Relaxed point defects in ScHo2Cu3O6 (P63/mcm)

Each is one defect in a periodic cell, named by the atoms that it adds and removes. Nearby atoms may have rearranged, and its site needn't be the most stable one. Unless it was free, the lattice is the bulk crystal's, which may come from another functional.

One interstitial Sc atom (Cu18Ho12O36Sc7, charge +3), loosely relaxed in r2SCAN:
73
Lattice="8.8439 5.1061 0 0 10.2121 0 0 0 11.3417" pbc="T T T"
Ho 0.073 3.4 0.015
Ho 0.067 6.814 0.037
Ho 5.923 6.83 0.012
O 2.089 3.447 0.995
O 4.88 5.101 1.008
O 7.949 6.7 1.041
O 2.088 6.76 1.023
O 7.816 10.204 0.985
O 7.928 13.729 1.019
O 5.048 8.743 1.179
O 5.023 11.735 1.173
O 2.596 10.233 1.357
Sc 4.373 10.285 2.565
Cu 1.996 3.5 2.809
Cu 4.845 5.062 2.811
Cu 1.992 6.7 2.841
Cu 7.856 6.698 2.85
Cu 7.734 10.138 2.795
Cu 5.359 12.819 2.823
Cu 7.766 13.741 2.828
Cu 5.803 8.03 2.856
Cu 1.706 10.179 2.935
O 4.749 11.643 4.282
O 4.801 8.7 4.375
O 1.893 3.46 4.625
O 4.723 5.098 4.611
O 1.906 6.727 4.649
O 7.693 10.193 4.607
O 7.806 13.688 4.639
O 7.821 6.709 4.652
O 1.701 10.183 4.726
Ho 5.781 6.805 5.636
Sc 5.808 10.19 5.626
Ho 2.822 1.691 5.678
Ho 5.796 3.411 5.667
Sc 2.829 5.09 5.662
Ho 2.826 8.488 5.706
Ho 8.75 8.508 5.697
Ho 8.751 11.898 5.676
Sc 8.729 5.084 5.756
O 3.8 3.44 6.648
O 6.681 8.582 6.635
O 3.959 10.212 6.635
O 6.674 11.821 6.625
O 0.845 1.622 6.728
O 0.977 5.094 6.704
O 6.797 5.099 6.673
O 3.808 6.725 6.663
O 0.832 8.554 6.743
Cu 0.913 1.529 8.547
Cu 3.875 3.489 8.468
Cu 1.085 5.104 8.52
Cu 6.884 5.119 8.486
Cu 3.875 6.693 8.483
Cu 6.743 8.609 8.461
Cu 4.108 10.208 8.459
Cu 6.735 11.793 8.458
Cu 0.914 8.653 8.559
O 3.95 3.482 10.294
O 1.112 5.116 10.341
O 6.943 5.128 10.306
O 3.96 6.741 10.313
O 6.895 8.548 10.287
O 4.115 10.207 10.284
O 6.906 11.872 10.281
O 1 1.55 10.382
O 1.012 8.664 10.399
Sc 8.733 5.111 11.233
Sc 6.031 10.215 11.156
Ho 3.016 11.93 11.23
Sc 2.986 5.108 11.333
Ho 3.026 8.5 11.271
Ho 5.925 13.609 11.3

One interstitial Sc atom (Cu18Ho12O36Sc7, charge +2, atomic moments summing to 0.8 μB), loosely relaxed in r2SCAN:
73
Lattice="8.8439 5.1061 0 0 10.2121 0 0 0 11.3417" pbc="T T T"
Ho 0.075 3.405 0.08
Ho 5.93 13.618 0.171
O 2.123 3.439 0.983
O 4.854 5.199 0.989
O 2.061 6.746 1.011
O 7.92 6.702 1.036
O 7.814 10.244 0.978
O 8.018 13.733 1.021
O 5.029 8.698 1.163
O 4.988 11.654 1.167
O 2.563 10.236 1.339
Sc 4.363 10.255 2.544
Cu 2.076 3.496 2.798
Cu 4.919 5.106 2.818
Cu 1.998 6.698 2.838
Cu 5.303 7.695 2.828
Cu 7.774 10.252 2.79
Cu 7.707 13.733 2.849
Cu 7.751 6.672 2.853
Cu 1.703 10.178 2.936
Cu 5.358 12.799 2.859
O 4.695 11.522 4.252
O 4.808 8.624 4.436
O 1.943 3.46 4.614
O 4.715 5.189 4.638
O 7.702 10.225 4.601
O 1.895 6.715 4.651
O 7.811 6.707 4.667
O 1.712 10.204 4.728
O 7.902 13.697 4.683
Ho 5.823 3.437 5.522
Ho 8.771 8.511 5.627
Sc 5.812 10.188 5.611
Ho 2.849 1.692 5.699
Sc 2.855 5.097 5.67
Ho 5.797 6.821 5.701
Ho 2.828 8.486 5.675
Ho 8.753 11.909 5.723
Sc 8.741 5.092 5.768
O 3.862 3.444 6.636
O 6.736 8.619 6.638
O 3.967 10.195 6.636
O 6.64 11.85 6.608
O 0.861 1.656 6.729
O 0.987 5.073 6.7
O 6.806 5.071 6.673
O 3.791 6.747 6.681
O 0.863 8.566 6.756
Cu 0.923 1.578 8.549
Cu 3.969 3.481 8.467
Cu 6.873 5.046 8.49
Cu 1.084 5.071 8.514
Cu 3.853 6.735 8.487
Cu 6.797 8.654 8.46
Cu 4.102 10.188 8.456
Cu 6.682 11.864 8.456
Cu 0.952 8.678 8.557
O 4.013 3.48 10.306
O 1.11 5.091 10.333
O 6.938 5.083 10.315
O 3.937 6.758 10.3
O 6.931 8.58 10.285
O 4.11 10.183 10.275
O 6.857 11.918 10.291
O 0.992 1.579 10.384
O 1.03 8.682 10.384
Sc 8.735 5.115 11.235
Sc 6.026 10.234 11.152
Ho 3.031 11.926 11.192
Sc 2.999 5.109 11.317
Ho 0.06 6.825 11.318
Ho 5.932 6.834 11.283
Ho 3.018 8.493 11.292

O in place of one Ho atom (Cu18Ho11O37Sc6, charge -1, atomic moments summing to 2 μB), loosely relaxed in r2SCAN:
72
Lattice="8.8439 5.1061 0 0 10.2121 0 0 0 11.3417" pbc="T T T"
Ho 6.081 6.864 0.023
Ho 2.988 8.496 0.002
Ho 5.926 13.583 0.024
O 7.886 9.728 0.547
O 4.94 5.141 0.999
O 1.908 10.181 1.039
O 4.837 11.861 0.978
O 7.953 13.594 0.987
O 2.315 3.562 1.108
O 7.906 6.436 1.102
O 2.034 6.725 1.059
O 4.986 8.599 1.067
O 7.345 10.884 1.339
Cu 4.821 5.099 2.792
Cu 1.879 10.164 2.837
Cu 4.9 11.793 2.784
Cu 7.985 13.632 2.792
Cu 2.254 3.538 2.863
Cu 7.948 6.505 2.859
Cu 2.051 6.715 2.864
Cu 4.957 8.63 2.864
Cu 7.532 10.545 3.063
O 4.828 5.09 4.609
O 4.963 11.786 4.611
O 7.964 13.639 4.622
O 2.028 3.448 4.659
O 2.028 6.723 4.684
O 7.944 6.705 4.656
O 4.951 8.568 4.673
O 1.914 10.164 4.655
O 7.824 10.175 4.77
Ho 5.917 6.769 5.617
Sc 0.025 10.174 5.646
Ho 2.977 11.886 5.649
Ho 5.919 13.585 5.568
Ho 0.036 3.359 5.683
Sc 2.977 5.082 5.656
Ho 0.034 6.791 5.732
Ho 2.97 8.479 5.708
Sc 5.904 10.189 5.676
O 0.972 1.582 6.648
O 3.94 3.454 6.644
O 6.972 5.056 6.63
O 6.849 8.532 6.619
O 1.115 5.06 6.664
O 3.935 6.691 6.7
O 0.959 8.58 6.712
O 4.041 10.203 6.695
O 6.819 11.849 6.652
Cu 0.954 1.396 8.447
Cu 1.323 5.182 8.448
Cu 6.487 8.583 8.375
Cu 3.95 3.519 8.464
Cu 6.985 5.048 8.457
Cu 3.967 6.7 8.534
Cu 0.982 8.569 8.531
Cu 4.067 10.194 8.517
Cu 6.779 11.829 8.462
O 6.372 8.593 10.101
O 1 1.318 10.196
O 1.379 5.282 10.189
O 3.946 3.474 10.263
O 6.976 5.061 10.262
O 3.998 6.759 10.338
O 0.984 8.455 10.323
O 3.956 10.242 10.312
O 6.831 11.843 10.255
Ho 2.805 1.782 11.304
Sc 3.032 5.117 11.335
Ho 0.047 6.619 11.271
Sc 0.023 10.144 11.323
Sc 5.865 10.21 11.276

O in place of one Ho atom (Cu18Ho11O37Sc6, charge -3), relaxed in r2SCAN:
72
Lattice="8.8439 5.1061 0 0 10.2121 0 0 0 11.3417" pbc="T T T"
Ho 2.788 1.801 0.035
Sc 2.986 5.119 0.006
Ho 0.028 6.632 0.023
Sc 0.022 10.177 0.008
Ho 6.07 6.873 0.1
Sc 5.897 10.239 0.081
O 4.942 5.128 1.005
O 4.886 11.901 1
O 7.91 13.613 0.985
O 2.294 3.59 1.143
O 2.058 6.77 1.074
O 4.914 8.597 1.087
O 1.912 10.167 1.074
O 7.878 6.374 1.177
O 7.512 10.651 1.259
Cu 4.849 5.049 2.802
Cu 5.004 11.868 2.8
Cu 7.939 13.699 2.796
Cu 2.192 3.577 2.904
Cu 7.99 6.517 2.925
Cu 2.13 6.78 2.878
Cu 4.891 8.649 2.881
Cu 1.908 10.108 2.878
Cu 7.651 10.404 2.982
O 4.859 5.041 4.626
O 5.052 11.85 4.627
O 7.94 13.713 4.635
O 2.015 3.504 4.708
O 2.142 6.793 4.705
O 8.046 6.762 4.712
O 4.904 8.62 4.696
O 1.954 10.106 4.703
O 7.86 10.142 4.748
Ho 5.952 6.792 5.465
Ho 3.008 11.899 5.534
Ho 0.07 6.811 5.554
Sc 5.947 10.22 5.647
Sc 3.013 5.107 5.685
Sc 0.061 10.201 5.685
Ho 5.956 13.613 5.719
Ho 0.08 3.394 5.828
Ho 3.012 8.504 5.913
O 6.993 5.148 6.644
O 6.844 8.527 6.57
O 1.07 1.582 6.665
O 3.925 3.438 6.652
O 1.14 5.169 6.67
O 4.04 6.678 6.706
O 0.923 8.546 6.719
O 4.086 10.299 6.717
O 6.921 11.833 6.654
Cu 6.391 8.587 8.28
Cu 1.035 1.416 8.47
Cu 3.909 3.484 8.472
Cu 7 5.133 8.467
Cu 1.274 5.238 8.477
Cu 3.998 6.681 8.542
Cu 0.924 8.542 8.543
Cu 6.838 11.809 8.47
Cu 4.032 10.315 8.551
O 6.011 8.613 10.006
O 1.018 1.335 10.237
O 1.302 5.29 10.245
O 3.911 3.476 10.276
O 6.966 5.123 10.273
O 3.982 6.742 10.35
O 0.944 8.481 10.342
O 6.839 11.812 10.269
O 3.934 10.32 10.356
O 7.277 8.724 10.823
Ho 2.976 8.517 11.269
Ho 5.918 13.603 11.321

O in place of one Ho atom (Cu18Ho11O37Sc6, charge -2, atomic moments summing to 1 μB), loosely relaxed in r2SCAN:
72
Lattice="8.8439 5.1061 0 0 10.2121 0 0 0 11.3417" pbc="T T T"
Ho 2.791 1.794 0.027
Sc 3.004 5.128 0.009
Ho 0.023 6.636 0.014
Sc 0.02 10.166 0.001
Ho 6.069 6.876 0.09
Sc 5.88 10.248 0.077
O 4.949 5.13 1.004
O 4.887 11.907 1.003
O 7.909 13.609 0.988
O 2.29 3.596 1.137
O 2.053 6.764 1.087
O 4.92 8.599 1.088
O 1.905 10.168 1.08
O 7.881 6.377 1.171
O 7.513 10.64 1.267
Cu 4.851 5.039 2.797
Cu 5.009 11.861 2.799
Cu 7.934 13.702 2.794
Cu 2.198 3.596 2.893
Cu 7.983 6.493 2.916
Cu 2.117 6.772 2.895
Cu 4.892 8.646 2.881
Cu 1.895 10.108 2.882
Cu 7.651 10.418 2.984
O 4.859 5.046 4.619
O 5.046 11.846 4.624
O 7.945 13.7 4.628
O 2.03 3.498 4.696
O 8.031 6.749 4.701
O 2.123 6.784 4.719
O 4.914 8.614 4.694
O 1.951 10.12 4.706
O 7.859 10.165 4.747
Ho 5.943 6.789 5.496
Ho 0.072 6.819 5.604
Ho 3.013 11.902 5.56
Sc 3.014 5.107 5.685
Sc 0.057 10.191 5.685
Sc 5.941 10.219 5.655
Ho 5.957 13.614 5.709
Ho 0.082 3.394 5.789
Ho 3.007 8.498 5.888
O 6.992 5.142 6.63
O 6.859 8.532 6.572
O 1.053 1.589 6.662
O 3.93 3.445 6.652
O 1.141 5.151 6.685
O 4.027 6.682 6.713
O 0.934 8.559 6.737
O 4.08 10.284 6.71
O 6.911 11.833 6.655
Cu 6.408 8.599 8.284
Cu 7 5.126 8.449
Cu 1.028 1.405 8.465
Cu 3.914 3.493 8.471
Cu 1.285 5.241 8.488
Cu 3.999 6.683 8.546
Cu 4.033 10.308 8.541
Cu 6.832 11.809 8.467
Cu 0.926 8.553 8.558
O 6.028 8.622 10.01
O 1.015 1.333 10.227
O 3.91 3.48 10.274
O 6.97 5.124 10.256
O 1.308 5.288 10.251
O 3.939 10.318 10.347
O 6.836 11.808 10.266
O 3.988 6.748 10.351
O 0.946 8.476 10.354
O 7.287 8.735 10.833
Ho 2.978 8.518 11.284
Ho 5.92 13.604 11.301

O in place of one Cu atom (Cu17Ho12O37Sc6, charge -1), relaxed in r2SCAN:
72
Lattice="8.8439 5.1061 0 0 10.2121 0 0 0 11.3417" pbc="T T T"
Ho 5.871 3.408 0.012
Ho 5.873 6.805 0.004
Ho 8.825 8.507 0.029
Sc 0.038 10.213 0.045
Ho 8.825 11.922 0.025
O 1.864 10.213 0.881
O 2.016 3.492 0.982
O 4.788 5.109 1.029
O 2.015 6.723 0.98
O 4.928 8.59 0.999
O 7.747 10.215 1.043
O 4.926 11.835 1
O 7.879 6.741 1.05
O 7.88 13.684 1.051
Cu 2.004 3.626 2.789
Cu 2.006 6.583 2.786
Cu 5.105 8.58 2.806
Cu 5.101 11.839 2.808
Cu 4.766 5.107 2.858
Cu 7.808 6.763 2.87
Cu 7.707 10.215 2.862
Cu 7.812 13.661 2.871
O 2.961 10.224 3.891
O 1.615 10.207 4.49
O 1.973 3.509 4.6
O 1.973 6.696 4.598
O 5.084 8.54 4.63
O 5.084 11.877 4.632
O 4.833 5.105 4.683
O 7.86 6.738 4.688
O 7.786 10.212 4.677
O 7.861 13.679 4.689
Ho 2.947 8.552 5.432
Ho 2.946 11.87 5.445
Ho 0.002 3.397 5.688
Ho 5.877 3.395 5.74
Sc 2.934 5.104 5.661
Sc 8.795 5.105 5.706
Ho 0.004 6.814 5.693
Ho 5.878 6.818 5.739
Sc 5.898 10.21 5.669
O 0.983 1.616 6.644
O 3.822 3.421 6.636
O 3.821 6.789 6.635
O 0.988 8.595 6.641
O 3.967 10.208 6.615
O 1.073 5.103 6.701
O 6.979 5.102 6.739
O 6.846 8.599 6.73
O 6.845 11.822 6.727
Cu 4.021 10.212 8.446
Cu 0.93 1.62 8.463
Cu 3.817 3.46 8.457
Cu 1.087 5.106 8.516
Cu 3.814 6.75 8.457
Cu 0.935 8.588 8.461
Cu 6.824 8.634 8.54
Cu 6.819 11.792 8.538
Cu 7.001 5.101 8.552
O 0.884 1.669 10.281
O 3.886 3.482 10.274
O 1.029 5.108 10.325
O 3.887 6.735 10.274
O 0.884 8.547 10.28
O 6.826 8.588 10.348
O 4.03 10.213 10.268
O 6.826 11.843 10.346
O 6.943 5.104 10.356
Sc 2.943 5.109 11.271
Ho 2.906 8.548 11.332
Sc 5.871 10.216 11.34
Ho 2.908 11.879 11.331

O in place of one Cu atom (Cu17Ho12O37Sc6, charge -3), loosely relaxed in r2SCAN:
72
Lattice="8.8439 5.1061 0 0 10.2121 0 0 0 11.3417" pbc="T T T"
Sc 0.046 0.03 0.017
Ho 5.879 3.443 0.098
Ho 8.827 8.532 0.245
Ho 2.915 8.546 0.702
O 2.078 3.469 1.024
O 4.818 5.199 0.99
O 1.851 6.572 1.007
O 7.789 6.717 1.02
O 5.155 8.588 0.987
O 7.75 10.325 1.031
O 1.805 10.393 0.962
O 4.899 11.838 0.991
O 7.927 13.672 1.011
Cu 2.104 3.665 2.846
Cu 4.757 5.24 2.812
Cu 7.685 6.778 2.838
Cu 5.223 8.571 2.84
Cu 4.977 11.807 2.805
Cu 7.9 13.625 2.825
Cu 1.929 6.478 2.862
O 3.029 8.363 2.856
Cu 7.705 10.335 2.862
O 4.8 5.227 4.644
O 4.897 11.825 4.623
O 7.961 13.662 4.643
O 2.065 3.486 4.665
O 1.853 6.594 4.713
O 7.801 6.733 4.657
O 5.159 8.585 4.69
O 7.762 10.337 4.687
O 1.8 10.395 4.695
Ho 2.917 8.564 5
Ho 5.88 3.441 5.482
Ho 8.829 8.543 5.468
Sc 0.054 0.033 5.652
Sc 2.925 5.146 5.732
Sc 5.874 10.235 5.705
Ho 2.911 11.886 5.773
Ho 0.009 6.851 5.885
Ho 5.86 6.859 5.873
O 0.847 1.744 6.703
O 3.957 3.522 6.668
O 1.022 5.022 6.726
O 6.933 5.048 6.672
O 3.794 6.816 6.698
O 0.997 8.649 6.697
O 6.928 8.653 6.719
O 4.001 10.15 6.652
O 6.745 11.938 6.686
Cu 0.798 1.77 8.509
Cu 3.953 3.555 8.475
Cu 1.023 4.961 8.523
Cu 6.953 5.029 8.48
Cu 3.727 6.884 8.537
Cu 1.077 8.655 8.533
Cu 6.974 8.683 8.52
Cu 3.99 10.072 8.486
Cu 6.719 11.913 8.49
O 0.834 1.749 10.316
O 3.926 3.529 10.287
O 1.018 5.011 10.323
O 6.939 5.067 10.289
O 6.945 8.651 10.318
O 4.013 10.154 10.326
O 6.774 11.908 10.295
O 3.776 6.828 10.367
O 0.996 8.63 10.361
Ho 5.86 6.857 11.138
Ho 0.009 6.835 11.176
Ho 2.908 11.884 11.208
Sc 2.923 5.139 11.303
Sc 5.877 10.228 11.298

O in place of one Cu atom (Cu17Ho12O37Sc6, charge -2, atomic moments summing to 0.9 μB), loosely relaxed in r2SCAN:
72
Lattice="8.8439 5.1061 0 0 10.2121 0 0 0 11.3417" pbc="T T T"
Sc 0.049 0.028 0.024
Ho 5.876 3.451 0.096
Ho 8.824 8.535 0.233
Ho 2.918 8.542 0.576
O 2.073 3.486 1.038
O 4.811 5.209 0.989
O 1.847 6.592 1.008
O 7.787 6.719 1.027
O 5.14 8.597 0.991
O 7.742 10.329 1.04
O 1.821 10.367 0.973
O 4.901 11.841 0.991
O 7.924 13.673 1.01
Cu 4.779 5.227 2.811
Cu 7.706 6.729 2.841
Cu 5.115 8.58 2.836
Cu 4.973 11.814 2.805
Cu 7.894 13.627 2.823
Cu 2.103 3.614 2.852
Cu 1.959 6.576 2.852
O 3.137 8.192 2.851
Cu 7.692 10.359 2.865
O 4.794 5.236 4.642
O 4.896 11.823 4.622
O 7.961 13.661 4.641
O 2.06 3.498 4.661
O 1.851 6.611 4.696
O 7.801 6.735 4.654
O 5.145 8.596 4.68
O 7.758 10.335 4.682
O 1.821 10.363 4.689
Ho 2.924 8.554 5.116
Ho 5.877 3.445 5.478
Ho 8.826 8.544 5.49
Sc 0.059 10.241 5.645
Sc 2.926 5.145 5.745
Sc 5.874 10.245 5.718
Ho 2.912 11.887 5.766
Ho 5.867 6.854 5.876
Ho 8.841 11.959 5.889
O 0.853 1.733 6.701
O 3.95 3.526 6.666
O 1.027 5.034 6.724
O 6.938 5.05 6.666
O 3.787 6.838 6.695
O 1.016 8.643 6.695
O 6.918 8.656 6.718
O 3.991 10.141 6.658
O 6.74 11.941 6.684
Cu 0.812 1.742 8.513
Cu 3.943 3.559 8.476
Cu 1.031 4.982 8.525
Cu 6.961 5.031 8.476
Cu 3.721 6.895 8.537
Cu 1.088 8.653 8.533
Cu 6.966 8.702 8.52
Cu 3.986 10.071 8.495
Cu 6.717 11.917 8.488
O 0.839 1.743 10.325
O 3.916 3.532 10.29
O 1.019 5.021 10.327
O 6.947 5.07 10.286
O 6.938 8.658 10.321
O 3.995 10.141 10.336
O 6.767 11.91 10.293
O 3.773 6.846 10.368
O 1.018 8.626 10.363
Ho 5.87 6.852 11.131
Ho 2.906 11.888 11.225
Ho 8.838 11.947 11.168
Sc 2.925 5.137 11.288
Sc 5.875 10.239 11.288

O in place of one Sc atom (Cu18Ho12O37Sc5, charge -1, atomic moments summing to 2 μB), relaxed in r2SCAN:
72
Lattice="8.8439 5.1061 0 0 10.2121 0 0 0 11.3417" pbc="T T T"
Ho 2.899 1.684 0.022
Sc 2.939 5.11 0.019
Ho 2.897 8.539 0.011
Ho 5.914 6.807 0.09
Ho 5.911 13.622 0.07
O 4.959 8.623 1.011
O 7.738 10.217 0.994
O 4.964 11.814 1.007
O 1.995 3.497 1.084
O 4.781 5.105 1.089
O 1.999 6.727 1.084
O 7.716 7.183 1.243
O 2.191 10.215 1.164
O 7.714 13.269 1.235
Cu 5.003 8.694 2.807
Cu 7.709 10.217 2.803
Cu 5.022 11.74 2.803
Cu 2.052 3.575 2.884
Cu 4.709 5.098 2.882
Cu 2.069 6.661 2.885
Cu 2.079 10.218 2.905
Cu 7.856 13.424 2.95
Cu 7.874 6.984 2.954
O 4.981 8.592 4.624
O 7.84 10.204 4.635
O 4.996 11.832 4.621
O 2.053 3.5 4.704
O 4.831 5.094 4.687
O 2.066 6.716 4.707
O 7.993 6.749 4.719
O 1.942 10.201 4.701
O 7.978 13.666 4.715
Ho 5.935 6.817 5.604
Sc 5.943 10.208 5.634
Ho 5.931 13.599 5.642
Ho 0.049 3.41 5.729
Sc 2.998 5.102 5.745
Ho 0.053 6.793 5.708
Ho 3.006 8.502 5.707
Sc 0.073 10.208 5.673
Ho 3.004 11.919 5.673
O 7.023 5.108 6.557
O 1.007 1.618 6.679
O 3.95 3.459 6.724
O 1.116 5.107 6.736
O 3.968 6.74 6.726
O 0.992 8.586 6.677
O 6.849 8.587 6.656
O 4.087 10.219 6.665
O 6.861 11.824 6.659
Cu 6.583 5.113 8.264
Cu 1.072 1.76 8.474
Cu 1.056 8.456 8.471
Cu 6.784 8.625 8.472
Cu 4.104 10.221 8.48
Cu 6.785 11.789 8.473
Cu 3.865 3.519 8.553
Cu 1.172 5.098 8.551
Cu 3.896 6.674 8.554
O 6.084 5.116 9.952
O 1.086 1.88 10.219
O 1.088 8.323 10.213
O 1.087 5.111 10.348
O 6.805 8.566 10.272
O 4.013 10.219 10.279
O 6.811 11.86 10.271
O 3.849 3.481 10.36
O 3.856 6.744 10.36
O 7.311 5.111 10.83
Ho 8.84 8.484 11.315
Sc 5.891 10.214 11.306
Ho 8.84 11.945 11.321

O in place of one Sc atom (Cu18Ho12O37Sc5, charge -3), relaxed in r2SCAN:
72
Lattice="8.8439 5.1061 0 0 10.2121 0 0 0 11.3417" pbc="T T T"
Ho 5.927 3.427 0.035
Ho 2.898 8.518 0.006
Ho 8.83 11.963 0.014
Ho 8.818 8.468 0.111
Ho 2.905 11.87 0.055
O 4.963 8.597 0.978
O 7.726 10.214 1.024
O 4.954 11.802 0.996
O 2.026 3.496 1.089
O 4.8 5.114 1.081
O 2.006 6.711 1.087
O 7.583 7.117 1.237
O 2.349 10.155 1.23
O 7.729 13.399 1.171
Cu 4.988 8.594 2.795
Cu 7.677 10.233 2.829
Cu 4.977 11.735 2.799
Cu 2.082 3.539 2.882
Cu 4.738 5.112 2.883
Cu 2.024 6.628 2.887
Cu 7.795 13.481 2.926
Cu 7.69 6.892 2.963
Cu 2.135 10.151 2.96
O 4.964 8.496 4.635
O 7.768 10.225 4.647
O 4.924 11.782 4.622
O 2.046 3.452 4.69
O 4.783 5.094 4.708
O 1.963 6.639 4.713
O 7.831 6.643 4.733
O 1.855 10.159 4.729
O 7.911 13.595 4.723
Ho 8.821 8.468 5.531
Ho 2.937 8.445 5.614
Sc 5.876 10.158 5.613
Ho 5.87 13.561 5.608
Ho 2.948 11.861 5.677
Sc 8.815 15.242 5.675
Sc 2.929 5.05 5.761
Ho 5.873 6.76 5.778
Ho 8.826 11.855 5.798
O 0.898 1.591 6.554
O 6.854 8.579 6.646
O 4.021 10.14 6.646
O 3.902 3.413 6.716
O 1.028 4.994 6.722
O 6.937 5.007 6.657
O 3.841 6.706 6.728
O 0.955 8.545 6.666
O 6.762 11.784 6.662
Cu 1.115 1.997 8.257
Cu 6.766 5.02 8.455
Cu 3.812 6.65 8.549
Cu 1.017 8.387 8.463
Cu 6.843 8.648 8.465
Cu 4.062 10.185 8.464
Cu 6.762 11.762 8.478
Cu 3.883 3.492 8.551
Cu 1.091 5.073 8.555
O 1.368 2.435 9.944
O 6.62 5.076 10.206
O 1.091 8.288 10.218
O 3.858 6.705 10.348
O 6.863 8.594 10.265
O 4.002 10.218 10.262
O 6.818 11.828 10.279
O 3.896 3.495 10.361
O 1.06 5.128 10.366
O 0.747 1.338 10.792
Sc 2.936 5.097 11.338
Ho 5.923 6.776 11.305
Sc 5.883 10.2 11.329

O in place of one Sc atom (Cu18Ho12O37Sc5, charge -5), relaxed in r2SCAN:
72
Lattice="8.8439 5.1061 0 0 10.2121 0 0 0 11.3417" pbc="T T T"
Ho 2.978 8.506 0.007
Ho 6.027 3.54 0.417
Ho 6.025 6.668 0.426
O 1.992 3.515 0.887
O 1.992 6.686 0.902
O 7.845 10.209 0.856
O 4.439 5.093 1.088
O 5.014 8.623 1.076
O 2.3 10.22 1.142
O 5.011 11.8 1.067
O 7.954 7.305 1.187
O 7.958 13.135 1.181
O 6.662 5.115 2.098
Cu 2.082 3.594 2.696
Cu 2.095 6.614 2.709
Cu 7.74 10.202 2.673
Cu 4.729 5.104 2.91
Cu 7.846 6.737 2.893
Cu 4.985 8.675 2.879
Cu 2.057 10.214 2.889
Cu 4.993 11.758 2.872
Cu 7.833 13.705 2.888
O 2.06 3.466 4.533
O 2.074 6.769 4.548
O 7.676 10.212 4.507
O 7.796 6.627 4.731
O 4.969 8.552 4.706
O 1.844 10.195 4.695
O 4.992 11.878 4.694
O 7.791 13.804 4.727
O 4.875 5.108 4.767
Ho 8.814 11.942 5.336
Ho 8.817 8.489 5.353
Ho 2.936 1.714 5.595
Sc 2.946 5.108 5.555
Sc 8.806 5.108 5.731
Ho 2.935 8.5 5.667
Sc 5.913 10.215 5.665
Ho 5.89 3.419 5.831
Ho 5.889 6.796 5.819
O 0.992 5.115 6.44
O 0.921 1.719 6.548
O 0.897 8.492 6.562
O 6.919 8.625 6.637
O 4.015 10.229 6.641
O 6.925 11.802 6.638
O 3.804 3.472 6.679
O 3.817 6.729 6.708
O 6.964 5.11 6.829
Cu 1.084 1.779 8.345
Cu 1.052 5.103 8.266
Cu 1.074 8.43 8.358
Cu 3.96 3.478 8.504
Cu 3.974 6.731 8.538
Cu 6.776 8.604 8.462
Cu 4.121 10.215 8.462
Cu 6.784 11.821 8.464
Cu 6.729 5.102 8.64
O 1.227 1.837 10.095
O 1.098 5.103 10.069
O 1.237 8.359 10.103
O 4.027 3.454 10.305
O 4.032 6.764 10.336
O 6.769 8.534 10.26
O 4.085 10.205 10.264
O 6.773 11.887 10.263
O 6.639 5.108 10.41
Ho 0.025 3.356 11.094
Sc 2.972 5.105 11.116
Ho 0.029 6.85 11.106
Sc 5.956 10.207 11.318
Ho 2.981 11.915 11.324

O in place of one Sc atom (Cu18Ho12O37Sc5, charge -2, atomic moments summing to 1 μB), loosely relaxed in r2SCAN:
72
Lattice="8.8439 5.1061 0 0 10.2121 0 0 0 11.3417" pbc="T T T"
Sc 2.936 5.095 -0.001
Ho 8.831 11.957 0.021
Ho 5.925 13.628 0.029
Ho 8.824 8.471 0.109
Ho 2.908 11.877 0.05
O 4.96 8.591 0.987
O 7.725 10.212 1.039
O 4.951 11.799 1.001
O 2.029 3.496 1.085
O 4.806 5.112 1.073
O 2.008 6.709 1.088
O 7.578 7.104 1.242
O 2.34 10.151 1.227
O 7.734 13.422 1.164
Cu 4.997 8.598 2.799
Cu 7.662 10.238 2.843
Cu 4.985 11.728 2.801
Cu 2.08 3.55 2.875
Cu 4.731 5.122 2.874
Cu 2.031 6.629 2.886
Cu 2.124 10.128 2.947
Cu 7.81 13.489 2.914
Cu 7.68 6.886 2.96
O 4.957 8.508 4.635
O 4.925 11.779 4.62
O 2.036 3.45 4.683
O 4.783 5.096 4.695
O 1.968 6.653 4.709
O 7.84 6.65 4.726
O 1.859 10.154 4.715
O 7.76 10.222 4.656
O 7.917 13.6 4.711
Ho 2.937 8.453 5.643
Ho 8.82 8.48 5.556
Sc 5.877 10.167 5.636
Ho 5.867 13.566 5.602
Sc 2.931 5.053 5.744
Ho 2.951 11.862 5.676
Sc 8.817 15.245 5.673
Ho 5.871 6.758 5.766
Ho 8.823 11.853 5.792
O 0.901 1.587 6.557
O 3.899 3.417 6.716
O 1.038 5.003 6.722
O 6.943 5.011 6.665
O 3.847 6.703 6.723
O 0.944 8.552 6.674
O 6.844 8.573 6.65
O 4.018 10.15 6.658
O 6.762 11.799 6.667
Cu 1.104 1.987 8.266
Cu 3.873 3.511 8.546
Cu 6.766 5.022 8.46
Cu 1.102 5.068 8.548
Cu 3.814 6.644 8.541
Cu 1.016 8.388 8.467
Cu 6.843 8.65 8.466
Cu 4.077 10.187 8.473
Cu 6.763 11.752 8.481
O 1.352 2.416 9.952
O 6.624 5.072 10.202
O 1.087 8.284 10.214
O 3.861 6.699 10.34
O 6.869 8.597 10.267
O 4.004 10.214 10.27
O 6.822 11.818 10.281
O 3.895 3.492 10.354
O 1.061 5.126 10.359
O 0.738 1.324 10.815
Ho 5.92 6.78 11.291
Ho 2.904 8.502 11.336
Sc 5.885 10.198 11.326
